Relaxed structures from a DFT study of an adatom of Sn on free-standing monolayer 2H-MoTe2

They can include metastable forms and reference structures, such as a clean host or a free molecule. Learned potentials proposed many of the starting structures, and made any amorphous part.

A slab (Mo36SnTe72, charge -2), relaxed in r2SCAN+rVV10:
109
Lattice="21.2375 0 0 -10.6187 18.3922 0 0 0 20" pbc="T T F"
Te 3.517 2.048 7.046
Te 7.071 2.042 7.039
Te 10.619 2.043 7.039
Te 14.173 2.047 7.046
Te -0.019 2.076 6.959
Te 17.708 2.076 6.96
Te 5.301 5.115 7.038
Te 8.845 5.113 7.049
Te 12.389 5.115 7.039
Te -3.542 14.302 7.05
Te 7.069 14.302 7.035
Te 10.621 14.302 7.034
Te -8.856 17.371 7.036
Te -5.317 17.367 7.04
Te -1.774 17.367 7.049
Te 1.769 17.367 7.041
Te 5.308 17.371 7.037
Te -1.774 5.09 7.088
Te 1.764 5.103 7.053
Te 15.925 5.104 7.053
Te -3.538 8.174 7.052
Te -0.01 8.174 7.051
Te 3.528 8.182 7.058
Te 7.073 8.183 7.051
Te 10.616 8.183 7.052
Te 14.161 8.182 7.058
Te -5.31 11.241 7.057
Te -1.774 11.239 7.063
Te 1.761 11.241 7.057
Te 5.302 11.247 7.06
Te 12.387 11.247 7.06
Te 8.845 11.254 7.071
Te -7.084 14.31 7.063
Te -0.006 14.302 7.05
Te 3.536 14.309 7.062
Te 8.844 17.389 7.125
Mo 3.538 -0.001 8.828
Mo 7.07 0.001 8.834
Mo 10.619 0.001 8.834
Mo 14.152 -0.002 8.828
Mo 0.064 0.146 8.818
Mo 17.625 0.146 8.819
Mo 1.714 3.04 8.815
Mo 15.975 3.04 8.815
Mo 19.463 2.965 8.839
Mo 5.307 3.075 8.829
Mo 8.845 3.06 8.832
Mo 12.384 3.075 8.829
Mo 0.016 6.145 8.849
Mo 3.542 6.133 8.838
Mo 7.069 6.136 8.838
Mo 10.621 6.136 8.838
Mo 14.147 6.133 8.839
Mo 17.674 6.145 8.849
Mo 5.305 9.199 8.848
Mo 8.844 9.193 8.848
Mo 12.385 9.199 8.848
Mo 8.845 15.221 8.847
Mo -5.301 15.329 8.843
Mo -1.774 15.321 8.844
Mo 1.753 15.329 8.843
Mo 5.322 15.315 8.845
Mo 12.366 15.316 8.845
Mo -5.3 9.2 8.851
Mo -1.774 9.194 8.853
Mo 1.752 9.2 8.851
Mo -7.074 12.261 8.851
Mo -3.545 12.267 8.851
Mo -0.004 12.267 8.851
Mo 3.526 12.261 8.851
Mo 7.062 12.281 8.854
Mo 10.628 12.281 8.854
Te 8.844 17.424 10.542
Te 3.518 2.047 10.618
Te 7.068 2.045 10.624
Te 10.622 2.045 10.624
Te 14.172 2.046 10.618
Te -1.774 5.07 10.599
Te 1.766 5.082 10.625
Te 5.302 5.106 10.631
Te 8.845 5.108 10.624
Te 12.387 5.106 10.632
Te 15.924 5.082 10.626
Te 3.529 8.17 10.635
Te 7.073 8.173 10.639
Te 10.616 8.173 10.639
Te 14.16 8.17 10.635
Te -5.309 11.241 10.646
Te -1.774 11.243 10.643
Te 1.761 11.241 10.646
Te 5.3 11.242 10.643
Te 8.845 11.247 10.634
Te 12.389 11.242 10.643
Te -7.083 14.317 10.632
Te -3.541 14.31 10.644
Te -0.007 14.31 10.643
Te 3.535 14.316 10.633
Te -8.868 17.394 10.623
Te -5.321 17.381 10.632
Te -1.774 17.377 10.625
Te 1.773 17.381 10.632
Te 5.32 17.393 10.623
Te -3.541 8.169 10.651
Te -0.007 8.169 10.651
Te 7.065 14.307 10.668
Te 10.624 14.307 10.668
Te -0.05 2.008 10.758
Te 17.74 2.009 10.759
Sn 19.462 0.278 13.041

A slab (Mo36SnTe72, charge -2), relaxed in r2SCAN+rVV10:
109
Lattice="21.2375 0 0 -10.6187 18.3922 0 0 0 20" pbc="T T F"
Te 3.511 2.047 6.937
Te 7.07 2.041 6.921
Te 10.628 2.041 6.921
Te 14.188 2.047 6.938
Te -0.009 2.115 6.853
Te 17.706 2.116 6.852
Te -1.77 5.13 6.948
Te 1.767 5.136 6.916
Te 5.303 5.111 6.919
Te 8.849 5.106 6.927
Te 12.395 5.111 6.919
Te 15.93 5.136 6.916
Te -3.535 8.191 6.918
Te -0.005 8.191 6.918
Te 3.531 8.181 6.927
Te 7.076 8.174 6.923
Te 10.622 8.174 6.923
Te 14.167 8.182 6.927
Te -5.299 11.241 6.921
Te -1.77 11.246 6.927
Te 1.759 11.241 6.921
Te 5.294 11.232 6.928
Te 8.849 11.238 6.939
Te 12.403 11.233 6.927
Te -7.064 14.293 6.92
Te -3.538 14.307 6.924
Te -0.002 14.307 6.925
Te 3.524 14.292 6.92
Te 7.044 14.263 6.884
Te 10.652 14.266 6.886
Te 5.335 17.349 6.939
Te -8.873 17.35 6.937
Te -5.32 17.369 6.918
Te -1.77 17.372 6.925
Te 1.781 17.368 6.918
Te 8.848 17.339 7.036
Mo 7.071 -0.001 8.712
Mo 0.068 0.184 8.698
Mo 17.631 0.186 8.699
Mo 1.722 3.105 8.71
Mo 5.303 3.073 8.711
Mo 8.849 3.056 8.711
Mo 12.396 3.073 8.711
Mo 15.977 3.105 8.711
Mo 19.467 3.056 8.715
Mo 3.537 6.137 8.715
Mo 7.072 6.13 8.713
Mo 10.626 6.13 8.714
Mo 14.16 6.138 8.716
Mo -3.555 6.165 8.718
Mo 0.015 6.165 8.718
Mo -5.295 9.205 8.719
Mo -1.77 9.203 8.72
Mo 1.755 9.205 8.719
Mo 5.303 9.189 8.717
Mo 8.849 9.181 8.716
Mo 12.395 9.189 8.717
Mo -7.055 12.255 8.719
Mo -3.537 12.265 8.719
Mo -0.002 12.264 8.719
Mo 3.515 12.255 8.719
Mo 7.054 12.254 8.717
Mo 10.643 12.255 8.717
Mo 8.845 15.098 8.711
Mo -5.304 15.326 8.716
Mo -1.77 15.327 8.716
Mo 1.765 15.326 8.716
Mo 5.3 15.26 8.718
Mo 12.4 15.264 8.717
Mo -7.083 18.38 8.71
Mo 0.009 18.39 8.712
Mo 3.544 18.378 8.71
Te 8.849 17.349 10.314
Te 3.512 2.047 10.486
Te 7.07 2.042 10.502
Te 10.629 2.042 10.502
Te 14.187 2.046 10.486
Te -1.77 5.124 10.489
Te 1.768 5.129 10.515
Te 5.304 5.108 10.507
Te 8.849 5.104 10.499
Te 12.394 5.108 10.508
Te 15.929 5.129 10.515
Te -3.536 8.189 10.521
Te -0.004 8.189 10.521
Te 3.532 8.178 10.508
Te 7.077 8.171 10.508
Te 10.621 8.171 10.508
Te 14.165 8.179 10.508
Te -5.299 11.241 10.518
Te -1.77 11.247 10.512
Te 1.759 11.241 10.518
Te 5.296 11.231 10.509
Te 8.849 11.236 10.497
Te 12.401 11.232 10.51
Te -7.064 14.296 10.517
Te -3.538 14.31 10.511
Te -0.002 14.31 10.51
Te 3.525 14.295 10.517
Te 10.646 14.269 10.55
Te -8.879 17.362 10.485
Te -5.322 17.373 10.508
Te -1.77 17.376 10.502
Te 1.783 17.373 10.509
Te 5.34 17.361 10.484
Te -0.008 2.095 10.571
Te 17.707 2.096 10.573
Te 7.05 14.267 10.552
Sn 8.854 17.59 13.148

A slab (Mo36SnTe72, charge -2), relaxed in rev-vdW-DF2:
109
Lattice="21.2289 0 0 -10.6145 18.3848 0 0 0 20" pbc="T T F"
Te -0.011 2.058 6.914
Te 17.702 2.058 6.915
Te 3.515 2.035 7.02
Te 7.072 2.03 7.001
Te 10.619 2.03 7.001
Te 14.176 2.035 7.02
Te 1.769 5.09 7.012
Te 5.304 5.101 7
Te 8.845 5.099 7.015
Te 12.387 5.101 7
Te 15.922 5.09 7.012
Te -3.531 8.16 7.009
Te -0.007 8.16 7.009
Te 3.531 8.167 7.023
Te 7.075 8.168 7.013
Te 10.616 8.168 7.013
Te 14.16 8.166 7.023
Te -5.304 11.227 7.018
Te -1.769 11.225 7.026
Te 1.766 11.227 7.018
Te 5.305 11.231 7.02
Te 8.846 11.239 7.036
Te 12.386 11.231 7.02
Te -7.079 14.296 7.03
Te -3.536 14.286 7.011
Te -0.002 14.286 7.011
Te 3.541 14.296 7.03
Te 7.07 14.286 6.992
Te 10.621 14.285 6.991
Te -5.31 17.35 7.002
Te -1.769 17.35 7.016
Te 1.772 17.35 7.002
Te -8.849 17.354 6.993
Te 5.311 17.354 6.992
Te -1.769 5.07 7.057
Te 8.846 17.371 7.096
Mo 0.078 0.134 8.799
Mo 17.613 0.133 8.799
Mo 19.46 2.932 8.812
Mo 1.703 3.035 8.798
Mo 8.845 3.045 8.811
Mo 15.989 3.035 8.798
Mo 5.314 3.065 8.808
Mo 12.377 3.065 8.808
Mo 0.028 6.135 8.824
Mo 3.545 6.114 8.817
Mo 7.069 6.123 8.816
Mo 10.622 6.123 8.816
Mo 14.146 6.114 8.817
Mo 17.663 6.135 8.824
Mo -5.29 9.187 8.827
Mo -1.769 9.178 8.829
Mo 1.752 9.187 8.827
Mo 5.31 9.185 8.825
Mo 8.845 9.176 8.825
Mo 12.382 9.185 8.825
Mo -7.07 12.242 8.829
Mo 3.532 12.242 8.828
Mo -3.541 12.254 8.828
Mo 0.003 12.254 8.828
Mo 7.061 12.269 8.83
Mo 10.631 12.269 8.83
Mo 8.846 15.197 8.824
Mo -5.29 15.316 8.822
Mo -1.769 15.301 8.822
Mo 1.752 15.316 8.822
Mo 5.335 15.308 8.823
Mo 12.356 15.307 8.823
Mo -7.078 18.361 8.808
Mo -3.546 18.377 8.814
Mo 0.008 18.376 8.814
Mo 3.539 18.36 8.808
Te 8.846 17.398 10.523
Te 3.517 2.035 10.605
Te 7.069 2.033 10.621
Te 10.622 2.033 10.621
Te 14.174 2.034 10.605
Te -1.769 5.051 10.58
Te 1.768 5.073 10.625
Te 5.304 5.093 10.627
Te 8.845 5.095 10.617
Te 12.387 5.093 10.628
Te 15.923 5.074 10.625
Te -3.534 8.155 10.645
Te -0.004 8.155 10.645
Te 3.531 8.156 10.625
Te 7.075 8.158 10.633
Te 10.616 8.158 10.633
Te 14.16 8.155 10.625
Te -5.304 11.226 10.639
Te -1.769 11.228 10.633
Te 1.766 11.226 10.639
Te 5.304 11.226 10.637
Te 8.846 11.232 10.624
Te 12.387 11.226 10.637
Te -7.079 14.302 10.621
Te -3.536 14.293 10.639
Te -0.002 14.293 10.639
Te 3.54 14.302 10.621
Te -8.863 17.374 10.628
Te -5.315 17.362 10.63
Te -1.769 17.358 10.617
Te 1.776 17.362 10.63
Te 5.324 17.374 10.628
Te 7.068 14.291 10.665
Te 10.623 14.29 10.665
Te -0.042 1.998 10.753
Te 17.733 1.998 10.752
Sn 19.466 0.197 13.086
